Relaxed structures from a DFT study of Nb at the coincidence interface of Mo(110) with Si-terminated 3C-SiC(111)

They can include metastable forms and reference structures, such as a clean host or a free molecule. Learned potentials proposed many of the starting structures, and made any amorphous part.

A periodic cell (C40Mo69NbSi40), relaxed in r2SCAN with the first 32 atoms held:
150
Lattice="-2.7286 7.7175 0 -10.9142 0 0 0.1092 -0.5503 23.1472" pbc="T T T"
Si -10.949 0.038 20.033
Si -5.492 0.038 20.033
Si -10.917 6.227 20.016
Si -5.46 6.227 20.016
Si -8.182 1.572 20.094
Si -2.725 1.572 20.094
Si -10.912 3.148 20.081
Si -5.455 3.148 20.081
Si -8.202 4.701 20.083
Si -2.745 4.701 20.083
C -7.278 0.025 20.551
C -1.821 0.025 20.551
C -10.006 4.699 20.576
C -4.549 4.699 20.576
C -12.711 6.24 20.667
C -7.254 6.24 20.667
C -10.028 1.592 20.796
C -4.571 1.592 20.796
C -7.26 3.145 20.77
C -1.803 3.145 20.77
Mo -10.318 -0.107 22.623
Mo -4.861 -0.107 22.623
Mo -8.581 2.448 22.64
Mo -3.124 2.448 22.64
Mo -12.339 5.031 22.587
Mo -6.882 5.031 22.587
Mo -7.63 -0.115 22.688
Mo -2.173 -0.115 22.688
Mo -11.343 2.441 22.689
Mo -5.886 2.441 22.689
Mo -9.587 5.02 22.696
Mo -4.13 5.02 22.696
Mo -9.61 1.712 1.72
Mo -6.873 1.728 1.683
Mo -4.152 1.711 1.72
Mo -1.416 1.728 1.682
Mo -10.553 4.278 1.673
Mo -7.82 4.296 1.712
Mo -5.096 4.278 1.672
Mo -2.361 4.297 1.711
Mo -11.46 6.848 1.713
Mo -6.004 6.849 1.716
Mo -8.701 6.866 1.724
Mo -3.244 6.866 1.724
Mo -10.542 0.435 3.924
Mo -7.811 0.427 3.947
Mo -5.089 0.434 3.927
Mo -2.352 0.426 3.947
Mo -11.447 3.003 3.927
Mo -8.713 3.006 3.917
Mo -5.992 3.003 3.928
Mo -3.257 3.005 3.915
Mo -12.347 5.573 3.932
Mo -9.627 5.588 3.941
Mo -6.889 5.572 3.929
Mo -4.168 5.586 3.94
Mo -9.646 1.726 6.147
Mo -6.907 1.726 6.149
Mo -4.186 1.725 6.144
Mo -1.447 1.726 6.143
Mo -10.516 4.284 6.143
Mo -7.814 4.285 6.149
Mo -5.063 4.279 6.135
Mo -2.347 4.28 6.143
Mo -11.46 6.872 6.144
Mo -8.718 6.863 6.15
Mo -6.006 6.876 6.132
Mo -3.263 6.859 6.157
Mo -4.102 5.657 8.349
Mo -10.609 0.426 8.424
Mo -5.155 0.411 8.42
Mo -7.916 0.482 8.388
Mo -2.452 0.492 8.389
Mo -11.408 2.999 8.4
Mo -8.736 3.02 8.411
Mo -5.96 2.986 8.386
Mo -3.277 3.016 8.401
Mo -12.286 5.5 8.381
Mo -6.835 5.5 8.373
Mo -9.574 5.631 8.41
Mo -7.114 -0.073 10.644
Mo -1.661 -0.056 10.646
Mo -9.939 1.621 10.623
Mo -4.486 1.587 10.629
Mo -7.35 3.136 10.632
Mo -1.868 3.113 10.624
Mo -10.201 4.602 10.609
Nb -4.731 4.595 10.588
Mo -12.884 6.299 10.628
Mo -7.462 6.28 10.625
Si -8.222 1.565 12.533
Si -2.765 1.576 12.532
Si -10.974 3.115 12.53
Si -5.529 3.095 12.539
Si -8.253 4.67 12.51
Si -2.783 4.675 12.513
Si -10.966 6.212 12.522
Si -5.523 6.231 12.531
Si -10.947 0.042 12.564
Si -5.492 0.038 12.569
C -10.04 1.582 13.149
C -7.328 3.117 13.15
C -1.86 3.125 13.148
C -10.054 4.66 13.143
C -4.603 4.661 13.124
C -7.312 0.034 13.164
C -1.855 0.042 13.166
C -4.581 1.576 13.154
C -12.768 6.211 13.165
C -7.321 6.207 13.171
Si -10.037 1.586 15.045
Si -4.579 1.583 15.048
Si -7.316 3.124 15.042
Si -1.855 3.126 15.041
Si -10.04 4.669 15.038
Si -4.583 4.668 15.027
Si -12.76 6.209 15.049
Si -7.309 0.037 15.05
Si -1.851 0.039 15.051
Si -7.306 6.208 15.052
C -9.119 0.046 15.643
C -3.661 0.044 15.645
C -3.667 3.13 15.647
C -11.848 4.662 15.642
C -6.39 4.66 15.64
C -9.117 6.209 15.648
C -3.659 6.209 15.642
C -6.396 1.583 15.65
C -0.938 1.584 15.651
C -9.125 3.129 15.651
Si -9.11 0.046 17.542
Si -3.652 0.045 17.543
Si -11.841 4.669 17.543
Si -6.383 4.668 17.542
Si -3.657 6.209 17.548
Si -6.391 1.589 17.558
Si -0.934 1.589 17.558
Si -9.118 3.135 17.561
Si -3.661 3.136 17.559
Si -9.114 6.21 17.551
C -10.913 0.047 18.143
C -5.455 0.048 18.144
C -10.933 6.215 18.115
C -5.475 6.214 18.114
C -8.21 1.601 18.175
C -2.753 1.601 18.174
C -10.933 3.12 18.172
C -5.476 3.12 18.171
C -8.182 4.67 18.163
C -2.725 4.67 18.163

A periodic cell (C40Mo69NbSi40), relaxed in r2SCAN with the first 32 atoms held:
150
Lattice="-2.7286 7.7175 0 -10.9142 0 0 0.1092 -0.5503 23.1472" pbc="T T T"
Si -10.949 0.038 20.033
Si -5.492 0.038 20.033
Si -10.917 6.227 20.016
Si -5.46 6.227 20.016
Si -8.182 1.572 20.094
Si -2.725 1.572 20.094
Si -10.912 3.148 20.081
Si -5.455 3.148 20.081
Si -8.202 4.701 20.083
Si -2.745 4.701 20.083
C -7.278 0.025 20.551
C -1.821 0.025 20.551
C -10.006 4.699 20.576
C -4.549 4.699 20.576
C -12.711 6.24 20.667
C -7.254 6.24 20.667
C -10.028 1.592 20.796
C -4.571 1.592 20.796
C -7.26 3.145 20.77
C -1.803 3.145 20.77
Mo -10.318 -0.107 22.623
Mo -4.861 -0.107 22.623
Mo -8.581 2.448 22.64
Mo -3.124 2.448 22.64
Mo -12.339 5.031 22.587
Mo -6.882 5.031 22.587
Mo -7.63 -0.115 22.688
Mo -2.173 -0.115 22.688
Mo -11.343 2.441 22.689
Mo -5.886 2.441 22.689
Mo -9.587 5.02 22.696
Mo -4.13 5.02 22.696
Mo -9.607 1.71 1.721
Mo -6.871 1.725 1.683
Mo -4.149 1.711 1.719
Mo -1.412 1.726 1.683
Mo -10.549 4.277 1.672
Mo -7.816 4.295 1.71
Mo -5.093 4.277 1.672
Mo -2.358 4.294 1.712
Mo -11.459 6.845 1.713
Mo -6 6.846 1.715
Mo -8.697 6.865 1.723
Mo -3.24 6.864 1.723
Mo -10.537 0.425 3.926
Mo -7.804 0.421 3.947
Mo -5.083 0.427 3.925
Mo -2.348 0.421 3.945
Mo -11.445 2.997 3.93
Mo -8.711 3.001 3.914
Mo -5.986 2.999 3.927
Mo -3.251 3 3.915
Mo -12.34 5.566 3.93
Mo -9.622 5.578 3.939
Mo -6.885 5.568 3.928
Mo -4.16 5.579 3.941
Mo -9.641 1.719 6.149
Mo -6.906 1.721 6.131
Mo -4.18 1.723 6.139
Mo -1.436 1.717 6.137
Mo -10.508 4.276 6.145
Mo -5.057 4.278 6.138
Mo -11.448 6.862 6.141
Mo -5.986 6.859 6.131
Mo -3.248 6.852 6.149
Mo -7.804 4.276 6.152
Mo -2.345 4.274 6.16
Mo -8.704 6.855 6.152
Mo -10.6 0.403 8.422
Mo -5.157 0.385 8.363
Mo -7.905 0.465 8.365
Mo -2.443 0.467 8.366
Mo -11.398 2.973 8.411
Mo -8.72 2.994 8.414
Mo -5.947 2.98 8.391
Mo -3.258 3.01 8.393
Mo -12.271 5.487 8.391
Mo -6.82 5.481 8.392
Mo -9.561 5.608 8.408
Mo -4.101 5.623 8.407
Mo -7.137 -0.096 10.631
Mo -1.665 -0.084 10.628
Mo -9.944 1.622 10.627
Nb -4.483 1.623 10.602
Mo -7.36 3.23 10.624
Mo -1.869 3.196 10.635
Mo -10.211 4.604 10.603
Mo -4.733 4.634 10.614
Mo -12.931 6.261 10.637
Mo -7.454 6.264 10.636
Si -8.22 1.587 12.514
Si -2.746 1.587 12.545
Si -10.978 3.126 12.531
Si -5.536 3.148 12.537
Si -8.27 4.69 12.53
Si -2.814 4.683 12.522
Si -10.984 6.218 12.523
Si -5.527 6.235 12.52
Si -5.508 0.047 12.566
Si -10.953 0.053 12.563
C -10.041 1.594 13.142
C -4.588 1.599 13.132
C -7.334 3.139 13.15
C -7.326 0.045 13.158
C -1.855 0.048 13.17
C -1.864 3.142 13.153
C -10.066 4.673 13.15
C -4.613 4.683 13.152
C -12.784 6.218 13.166
C -7.327 6.222 13.171
Si -7.316 0.046 15.046
Si -10.039 1.594 15.041
Si -4.584 1.596 15.035
Si -7.32 3.135 15.041
Si -1.858 3.137 15.044
Si -10.045 4.678 15.043
Si -4.588 4.681 15.043
Si -1.854 0.046 15.054
Si -12.766 6.218 15.05
Si -7.309 6.218 15.052
C -9.124 0.054 15.642
C -3.666 0.056 15.641
C -6.399 1.592 15.645
C -0.94 1.593 15.649
C -3.671 3.138 15.648
C -11.852 4.671 15.646
C -6.396 4.67 15.645
C -9.121 6.219 15.646
C -9.129 3.137 15.651
C -3.662 6.218 15.651
Si -9.112 0.051 17.542
Si -3.655 0.052 17.541
Si -11.844 4.674 17.546
Si -6.387 4.673 17.544
Si -6.393 1.594 17.555
Si -0.936 1.595 17.557
Si -9.121 3.14 17.561
Si -3.663 3.14 17.56
Si -9.117 6.216 17.55
Si -3.659 6.215 17.552
C -10.914 0.052 18.145
C -5.458 0.052 18.143
C -10.935 6.22 18.115
C -5.478 6.219 18.115
C -8.212 1.605 18.174
C -2.755 1.605 18.174
C -10.935 3.124 18.172
C -5.478 3.124 18.171
C -8.185 4.674 18.164
C -2.727 4.674 18.165

A periodic cell (C40Mo69NbSi40), relaxed in r2SCAN with the first 32 atoms held:
150
Lattice="-2.7286 7.7175 0 -10.9142 0 0 0.1092 -0.5503 23.1472" pbc="T T T"
Si -10.949 0.038 20.033
Si -5.492 0.038 20.033
Si -10.917 6.227 20.016
Si -5.46 6.227 20.016
Si -8.182 1.572 20.094
Si -2.725 1.572 20.094
Si -10.912 3.148 20.081
Si -5.455 3.148 20.081
Si -8.202 4.701 20.083
Si -2.745 4.701 20.083
C -7.278 0.025 20.551
C -1.821 0.025 20.551
C -10.006 4.699 20.576
C -4.549 4.699 20.576
C -12.711 6.24 20.667
C -7.254 6.24 20.667
C -10.028 1.592 20.796
C -4.571 1.592 20.796
C -7.26 3.145 20.77
C -1.803 3.145 20.77
Mo -10.318 -0.107 22.623
Mo -4.861 -0.107 22.623
Mo -8.581 2.448 22.64
Mo -3.124 2.448 22.64
Mo -12.339 5.031 22.587
Mo -6.882 5.031 22.587
Mo -7.63 -0.115 22.688
Mo -2.173 -0.115 22.688
Mo -11.343 2.441 22.689
Mo -5.886 2.441 22.689
Mo -9.587 5.02 22.696
Mo -4.13 5.02 22.696
Mo -9.607 1.713 1.719
Mo -6.871 1.728 1.683
Mo -4.149 1.713 1.719
Mo -1.413 1.729 1.682
Mo -10.551 4.28 1.672
Mo -7.816 4.299 1.711
Mo -5.092 4.28 1.672
Mo -2.359 4.298 1.711
Mo -11.459 6.849 1.714
Mo -6.001 6.85 1.715
Mo -8.698 6.868 1.723
Mo -3.241 6.868 1.725
Mo -10.542 0.433 3.926
Mo -7.809 0.429 3.947
Mo -5.082 0.432 3.925
Mo -2.348 0.428 3.947
Mo -11.445 3.004 3.928
Mo -8.712 3.007 3.913
Mo -5.985 3.003 3.925
Mo -3.251 3.006 3.916
Mo -12.342 5.574 3.93
Mo -9.622 5.589 3.94
Mo -6.883 5.573 3.929
Mo -4.163 5.587 3.942
Mo -9.642 1.73 6.15
Mo -6.9 1.724 6.13
Mo -4.178 1.724 6.143
Mo -1.442 1.727 6.147
Mo -10.517 4.291 6.136
Mo -7.804 4.29 6.139
Mo -5.049 4.285 6.139
Mo -11.45 6.874 6.144
Mo -5.995 6.872 6.143
Mo -2.345 4.285 6.156
Mo -8.711 6.863 6.152
Mo -3.251 6.863 6.155
Mo -5.927 3.006 8.35
Mo -10.608 0.406 8.428
Mo -5.158 0.422 8.42
Mo -7.899 0.495 8.386
Mo -2.455 0.48 8.385
Mo -11.41 2.988 8.41
Mo -8.753 3.006 8.353
Mo -3.262 3.019 8.417
Mo -12.272 5.501 8.389
Mo -6.823 5.497 8.379
Mo -9.556 5.627 8.408
Mo -4.103 5.634 8.411
Mo -7.144 -0.121 10.646
Mo -1.66 -0.051 10.643
Mo -9.963 1.608 10.627
Mo -4.468 1.605 10.617
Nb -7.333 3.153 10.598
Mo -1.877 3.16 10.631
Mo -10.213 4.609 10.603
Mo -4.712 4.61 10.61
Mo -12.924 6.252 10.639
Mo -7.422 6.313 10.629
Si -8.237 1.558 12.534
Si -2.76 1.574 12.532
Si -10.976 3.117 12.527
Si -5.505 3.123 12.533
Si -8.271 4.703 12.522
Si -2.801 4.671 12.525
Si -10.985 6.211 12.531
Si -5.515 6.216 12.515
Si -10.954 0.039 12.567
Si -5.5 0.056 12.558
C -4.581 1.589 13.147
C -7.327 3.128 13.122
C -10.066 4.665 13.148
C -4.6 4.669 13.149
C -7.32 0.033 13.165
C -1.859 0.036 13.164
C -10.048 1.581 13.151
C -1.864 3.125 13.151
C -12.78 6.208 13.171
C -7.321 6.225 13.166
Si -7.312 0.037 15.05
Si -10.041 1.587 15.046
Si -4.58 1.588 15.044
Si -7.316 3.129 15.027
Si -1.858 3.127 15.043
Si -10.044 4.671 15.042
Si -4.584 4.673 15.041
Si -7.305 6.216 15.049
Si -1.854 0.04 15.05
Si -12.765 6.21 15.054
C -9.122 0.048 15.643
C -3.663 0.05 15.645
C -6.398 1.587 15.644
C -9.125 3.131 15.647
C -11.851 4.663 15.646
C -6.394 4.664 15.638
C -9.118 6.211 15.646
C -3.661 6.213 15.649
C -0.941 1.585 15.652
C -3.669 3.132 15.65
Si -9.111 0.047 17.543
Si -3.654 0.048 17.543
Si -11.842 4.669 17.546
Si -6.386 4.669 17.541
Si -6.393 1.591 17.554
Si -0.936 1.59 17.558
Si -9.118 3.136 17.559
Si -3.662 3.137 17.561
Si -9.115 6.212 17.55
Si -3.658 6.212 17.552
C -10.914 0.049 18.145
C -5.457 0.05 18.143
C -10.933 6.216 18.115
C -5.477 6.215 18.114
C -8.211 1.602 18.174
C -2.754 1.602 18.176
C -10.933 3.121 18.171
C -5.478 3.121 18.17
C -8.183 4.671 18.163
C -2.727 4.671 18.164

A periodic cell (C40Mo69NbSi40), relaxed in r2SCAN with the first 32 atoms held:
150
Lattice="-2.7286 7.7175 0 -10.9142 0 0 0.1092 -0.5503 23.1472" pbc="T T T"
Si -10.949 0.038 20.033
Si -5.492 0.038 20.033
Si -10.917 6.227 20.016
Si -5.46 6.227 20.016
Si -8.182 1.572 20.094
Si -2.725 1.572 20.094
Si -10.912 3.148 20.081
Si -5.455 3.148 20.081
Si -8.202 4.701 20.083
Si -2.745 4.701 20.083
C -7.278 0.025 20.551
C -1.821 0.025 20.551
C -10.006 4.699 20.576
C -4.549 4.699 20.576
C -12.711 6.24 20.667
C -7.254 6.24 20.667
C -10.028 1.592 20.796
C -4.571 1.592 20.796
C -7.26 3.145 20.77
C -1.803 3.145 20.77
Mo -10.318 -0.107 22.623
Mo -4.861 -0.107 22.623
Mo -8.581 2.448 22.64
Mo -3.124 2.448 22.64
Mo -12.339 5.031 22.587
Mo -6.882 5.031 22.587
Mo -7.63 -0.115 22.688
Mo -2.173 -0.115 22.688
Mo -11.343 2.441 22.689
Mo -5.886 2.441 22.689
Mo -9.587 5.02 22.696
Mo -4.13 5.02 22.696
Mo -9.606 1.71 1.719
Mo -6.868 1.726 1.682
Mo -4.146 1.71 1.719
Mo -1.411 1.726 1.684
Mo -10.548 4.275 1.672
Mo -7.813 4.295 1.71
Mo -5.089 4.275 1.673
Mo -2.357 4.295 1.713
Mo -11.457 6.845 1.713
Mo -5.997 6.845 1.715
Mo -8.695 6.863 1.723
Mo -3.24 6.863 1.723
Mo -10.538 0.426 3.928
Mo -7.802 0.421 3.94
Mo -5.076 0.424 3.923
Mo -2.344 0.421 3.95
Mo -11.442 2.998 3.928
Mo -8.707 3 3.915
Mo -5.98 2.997 3.928
Mo -3.248 2.998 3.919
Mo -12.339 5.563 3.93
Mo -9.615 5.577 3.938
Mo -6.877 5.565 3.926
Mo -4.159 5.58 3.945
Mo -9.648 1.724 6.139
Mo -6.888 1.72 6.124
Mo -10.506 4.273 6.15
Mo -5.049 4.274 6.147
Mo -8.692 6.843 6.135
Mo -11.449 6.853 6.126
Mo -5.986 6.861 6.141
Mo -4.18 1.718 6.153
Mo -1.434 1.717 6.151
Mo -7.795 4.269 6.154
Mo -2.34 4.273 6.162
Mo -3.246 6.853 6.155
Mo -7.887 0.465 8.255
Mo -10.595 0.396 8.432
Mo -5.133 0.398 8.399
Mo -2.439 0.459 8.376
Mo -11.395 2.977 8.419
Mo -8.71 2.989 8.414
Mo -5.944 2.96 8.423
Mo -3.26 3.002 8.416
Mo -12.262 5.497 8.405
Mo -6.817 5.474 8.393
Mo -9.546 5.606 8.398
Mo -4.099 5.614 8.409
Nb -7.173 -0.058 10.587
Mo -1.653 -0.055 10.637
Mo -9.961 1.633 10.625
Mo -4.492 1.648 10.625
Mo -1.893 3.187 10.636
Mo -7.353 3.252 10.638
Mo -10.19 4.611 10.609
Mo -4.751 4.625 10.612
Mo -12.974 6.231 10.647
Mo -7.424 6.292 10.643
Si -8.241 1.609 12.527
Si -2.771 1.589 12.529
Si -10.993 3.133 12.53
Si -5.538 3.134 12.528
Si -8.274 4.708 12.522
Si -2.822 4.678 12.536
Si -11.001 6.21 12.528
Si -5.518 6.231 12.523
Si -10.955 0.057 12.565
Si -5.491 0.064 12.562
C -7.329 0.055 13.134
C -10.054 1.602 13.148
C -4.592 1.606 13.146
C -7.339 3.152 13.149
C -1.864 0.054 13.163
C -1.878 3.137 13.154
C -10.073 4.676 13.152
C -4.619 4.675 13.154
C -12.794 6.218 13.173
C -7.324 6.234 13.168
Si -7.318 0.05 15.034
Si -10.045 1.598 15.045
Si -4.586 1.601 15.043
Si -7.323 3.141 15.04
Si -1.864 3.136 15.045
Si -10.048 4.679 15.043
Si -4.594 4.68 15.044
Si -7.31 6.223 15.05
Si -1.859 0.05 15.05
Si -12.772 6.219 15.054
C -9.126 0.056 15.639
C -3.669 0.059 15.643
C -6.404 1.595 15.642
C -11.856 4.672 15.645
C -6.4 4.674 15.646
C -9.124 6.223 15.641
C -3.668 6.221 15.649
C -0.945 1.594 15.651
C -9.131 3.14 15.652
C -3.674 3.141 15.653
Si -9.113 0.052 17.54
Si -3.657 0.053 17.542
Si -11.846 4.675 17.545
Si -6.39 4.676 17.545
Si -9.119 6.219 17.547
Si -6.396 1.595 17.554
Si -0.938 1.595 17.558
Si -9.122 3.141 17.562
Si -3.666 3.142 17.562
Si -3.662 6.217 17.552
C -10.915 0.053 18.144
C -5.46 0.054 18.142
C -10.936 6.221 18.114
C -5.48 6.221 18.116
C -8.214 1.606 18.174
C -2.757 1.607 18.176
C -10.937 3.125 18.172
C -5.481 3.125 18.171
C -8.187 4.676 18.163
C -2.729 4.675 18.165

A periodic cell (C40Mo69NbSi40), relaxed in r2SCAN with the first 32 atoms held:
150
Lattice="-2.7286 7.7175 0 -10.9142 0 0 0.1092 -0.5503 23.1472" pbc="T T T"
Si -10.949 0.038 20.033
Si -5.492 0.038 20.033
Si -10.917 6.227 20.016
Si -5.46 6.227 20.016
Si -8.182 1.572 20.094
Si -2.725 1.572 20.094
Si -10.912 3.148 20.081
Si -5.455 3.148 20.081
Si -8.202 4.701 20.083
Si -2.745 4.701 20.083
C -7.278 0.025 20.551
C -1.821 0.025 20.551
C -10.006 4.699 20.576
C -4.549 4.699 20.576
C -12.711 6.24 20.667
C -7.254 6.24 20.667
C -10.028 1.592 20.796
C -4.571 1.592 20.796
C -7.26 3.145 20.77
C -1.803 3.145 20.77
Mo -10.318 -0.107 22.623
Mo -4.861 -0.107 22.623
Mo -8.581 2.448 22.64
Mo -3.124 2.448 22.64
Mo -12.339 5.031 22.587
Mo -6.882 5.031 22.587
Mo -7.63 -0.115 22.688
Mo -2.173 -0.115 22.688
Mo -11.343 2.441 22.689
Mo -5.886 2.441 22.689
Mo -9.587 5.02 22.696
Mo -4.13 5.02 22.696
Mo -9.611 1.711 1.721
Mo -6.874 1.726 1.682
Mo -4.153 1.71 1.72
Mo -1.416 1.726 1.684
Mo -10.554 4.277 1.673
Mo -7.819 4.295 1.711
Mo -5.095 4.277 1.672
Mo -2.362 4.295 1.713
Mo -11.463 6.846 1.715
Mo -6.004 6.847 1.714
Mo -8.702 6.865 1.724
Mo -3.243 6.865 1.724
Mo -10.547 0.426 3.929
Mo -7.814 0.423 3.946
Mo -5.09 0.428 3.924
Mo -2.355 0.423 3.947
Mo -11.451 2.998 3.931
Mo -8.719 2.999 3.914
Mo -5.992 2.998 3.927
Mo -3.258 3 3.916
Mo -12.348 5.566 3.933
Mo -9.629 5.581 3.939
Mo -6.891 5.567 3.925
Mo -4.17 5.581 3.943
Mo -6.914 1.719 6.138
Mo -4.19 1.719 6.149
Mo -1.453 1.717 6.149
Mo -10.518 4.273 6.148
Mo -7.818 4.271 6.144
Mo -5.056 4.272 6.138
Mo -11.463 6.861 6.143
Mo -8.724 6.855 6.142
Mo -6.001 6.869 6.13
Mo -9.652 1.719 6.151
Mo -2.359 4.274 6.16
Mo -3.262 6.853 6.154
Mo -6.844 5.46 8.306
Mo -10.619 0.404 8.425
Mo -5.171 0.414 8.399
Mo -2.477 0.45 8.395
Mo -7.917 0.47 8.374
Mo -11.417 2.972 8.412
Mo -8.738 2.998 8.418
Mo -5.958 2.971 8.403
Mo -3.278 3.001 8.416
Mo -12.297 5.483 8.389
Mo -9.574 5.619 8.402
Mo -4.12 5.622 8.41
Mo -7.135 -0.069 10.641
Mo -1.629 -0.028 10.647
Mo -9.94 1.616 10.627
Mo -4.495 1.645 10.628
Mo -7.339 3.171 10.628
Mo -1.883 3.186 10.633
Mo -10.206 4.607 10.604
Mo -4.726 4.605 10.608
Mo -12.908 6.273 10.636
Nb -7.386 6.302 10.61
Si -8.218 1.584 12.529
Si -2.764 1.584 12.522
Si -10.976 3.123 12.53
Si -5.521 3.139 12.529
Si -8.263 4.669 12.521
Si -2.794 4.683 12.524
Si -10.965 6.22 12.52
Si -5.48 6.229 12.53
Si -10.934 0.054 12.57
Si -5.501 0.073 12.566
C -10.033 1.596 13.149
C -4.583 1.605 13.146
C -1.862 3.132 13.149
C -10.059 4.668 13.149
C -7.311 6.224 13.136
C -7.316 0.048 13.163
C -1.843 0.055 13.165
C -7.32 3.133 13.151
C -4.591 4.674 13.153
C -12.767 6.218 13.167
Si -7.309 0.046 15.049
Si -1.847 0.05 15.05
Si -10.033 1.596 15.046
Si -4.577 1.598 15.042
Si -7.311 3.133 15.042
Si -1.854 3.134 15.041
Si -10.04 4.676 15.041
Si -4.579 4.678 15.043
Si -7.301 6.219 15.033
Si -12.758 6.217 15.051
C -9.117 0.054 15.644
C -3.66 0.055 15.636
C -6.393 1.591 15.649
C -11.847 4.669 15.645
C -6.39 4.672 15.639
C -9.112 6.218 15.64
C -3.656 6.22 15.647
C -0.934 1.593 15.652
C -9.121 3.138 15.652
C -3.664 3.138 15.652
Si -9.108 0.051 17.543
Si -3.652 0.05 17.538
Si -11.84 4.673 17.545
Si -6.384 4.675 17.541
Si -9.111 6.215 17.547
Si -6.39 1.594 17.557
Si -0.932 1.595 17.558
Si -9.116 3.14 17.562
Si -3.659 3.14 17.562
Si -3.655 6.216 17.551
C -10.911 0.052 18.145
C -5.454 0.052 18.143
C -10.93 6.219 18.114
C -5.475 6.219 18.114
C -8.209 1.605 18.175
C -2.752 1.604 18.174
C -10.932 3.124 18.172
C -5.475 3.125 18.17
C -8.181 4.674 18.163
C -2.724 4.674 18.164

A periodic cell (C40Mo69NbSi40), relaxed in r2SCAN with the first 32 atoms held:
150
Lattice="-2.7286 7.7175 0 -10.9142 0 0 0.1092 -0.5503 23.1472" pbc="T T T"
Si -10.949 0.038 20.033
Si -5.492 0.038 20.033
Si -10.917 6.227 20.016
Si -5.46 6.227 20.016
Si -8.182 1.572 20.094
Si -2.725 1.572 20.094
Si -10.912 3.148 20.081
Si -5.455 3.148 20.081
Si -8.202 4.701 20.083
Si -2.745 4.701 20.083
C -7.278 0.025 20.551
C -1.821 0.025 20.551
C -10.006 4.699 20.576
C -4.549 4.699 20.576
C -12.711 6.24 20.667
C -7.254 6.24 20.667
C -10.028 1.592 20.796
C -4.571 1.592 20.796
C -7.26 3.145 20.77
C -1.803 3.145 20.77
Mo -10.318 -0.107 22.623
Mo -4.861 -0.107 22.623
Mo -8.581 2.448 22.64
Mo -3.124 2.448 22.64
Mo -12.339 5.031 22.587
Mo -6.882 5.031 22.587
Mo -7.63 -0.115 22.688
Mo -2.173 -0.115 22.688
Mo -11.343 2.441 22.689
Mo -5.886 2.441 22.689
Mo -9.587 5.02 22.696
Mo -4.13 5.02 22.696
Mo -9.61 1.706 1.72
Mo -6.873 1.723 1.683
Mo -4.153 1.708 1.722
Mo -1.416 1.722 1.684
Mo -10.552 4.273 1.673
Mo -7.819 4.291 1.714
Mo -5.095 4.274 1.674
Mo -2.361 4.291 1.712
Mo -11.462 6.843 1.716
Mo -6.004 6.843 1.715
Mo -8.701 6.861 1.725
Mo -3.244 6.86 1.726
Mo -10.544 0.422 3.929
Mo -7.811 0.419 3.948
Mo -5.088 0.423 3.927
Mo -2.354 0.418 3.947
Mo -11.447 2.992 3.928
Mo -8.714 2.996 3.917
Mo -5.99 2.995 3.933
Mo -3.254 2.994 3.915
Mo -12.344 5.561 3.931
Mo -9.626 5.576 3.942
Mo -6.89 5.564 3.929
Mo -4.167 5.576 3.942
Mo -9.645 1.715 6.149
Mo -6.909 1.709 6.143
Mo -4.191 1.712 6.148
Mo -1.446 1.713 6.144
Mo -10.514 4.269 6.144
Mo -5.063 4.263 6.134
Mo -8.718 6.85 6.149
Mo -3.256 6.849 6.15
Mo -11.455 6.858 6.144
Mo -6.003 6.858 6.143
Mo -7.813 4.268 6.153
Mo -2.348 4.265 6.154
Mo -10.601 0.42 8.424
Mo -5.163 0.397 8.423
Mo -7.907 0.466 8.38
Mo -2.464 0.482 8.385
Mo -11.406 2.974 8.413
Mo -8.735 2.996 8.414
Mo -5.953 2.966 8.41
Mo -3.269 2.978 8.408
Mo -12.253 5.483 8.398
Mo -6.855 5.471 8.379
Mo -9.564 5.615 8.408
Nb -4.094 5.621 8.437
Mo -7.111 -0.087 10.64
Mo -1.652 -0.043 10.64
Mo -9.953 1.631 10.63
Mo -4.488 1.616 10.628
Mo -7.35 3.176 10.625
Mo -1.889 3.214 10.625
Mo -10.187 4.612 10.614
Mo -12.894 6.289 10.644
Mo -7.433 6.282 10.628
Mo -4.784 4.568 10.652
Si -8.224 1.581 12.525
Si -2.764 1.588 12.521
Si -10.982 3.13 12.528
Si -5.528 3.121 12.538
Si -8.258 4.685 12.515
Si -2.809 4.688 12.521
Si -10.975 6.222 12.521
Si -5.517 6.229 12.522
Si -10.951 0.057 12.568
Si -5.491 0.051 12.562
C -10.043 1.598 13.146
C -4.584 1.592 13.145
C -7.328 3.132 13.148
C -1.869 3.139 13.145
C -10.059 4.673 13.144
C -4.607 4.674 13.149
C -7.316 0.046 13.156
C -1.858 0.052 13.16
C -12.778 6.222 13.165
C -7.32 6.22 13.167
Si -7.311 0.045 15.045
Si -1.855 0.047 15.047
Si -10.039 1.595 15.043
Si -4.581 1.593 15.042
Si -7.317 3.132 15.041
Si -1.859 3.134 15.039
Si -10.042 4.677 15.038
Si -4.586 4.677 15.039
Si -12.764 6.217 15.048
Si -7.306 6.216 15.049
C -9.121 0.054 15.64
C -3.664 0.053 15.642
C -6.397 1.59 15.647
C -0.94 1.592 15.648
C -3.669 3.136 15.649
C -11.85 4.669 15.641
C -6.394 4.668 15.643
C -9.118 6.218 15.645
C -3.661 6.218 15.645
C -9.126 3.137 15.65
Si -9.111 0.051 17.54
Si -3.654 0.05 17.541
Si -11.842 4.673 17.543
Si -6.386 4.673 17.544
Si -9.115 6.215 17.549
Si -3.658 6.215 17.549
Si -6.392 1.593 17.556
Si -0.935 1.594 17.556
Si -9.119 3.14 17.561
Si -3.662 3.139 17.56
C -10.914 0.052 18.143
C -5.456 0.052 18.143
C -10.934 6.219 18.114
C -5.477 6.218 18.115
C -8.211 1.605 18.174
C -2.754 1.605 18.175
C -10.934 3.124 18.171
C -5.477 3.123 18.171
C -8.184 4.674 18.164
C -2.726 4.674 18.163
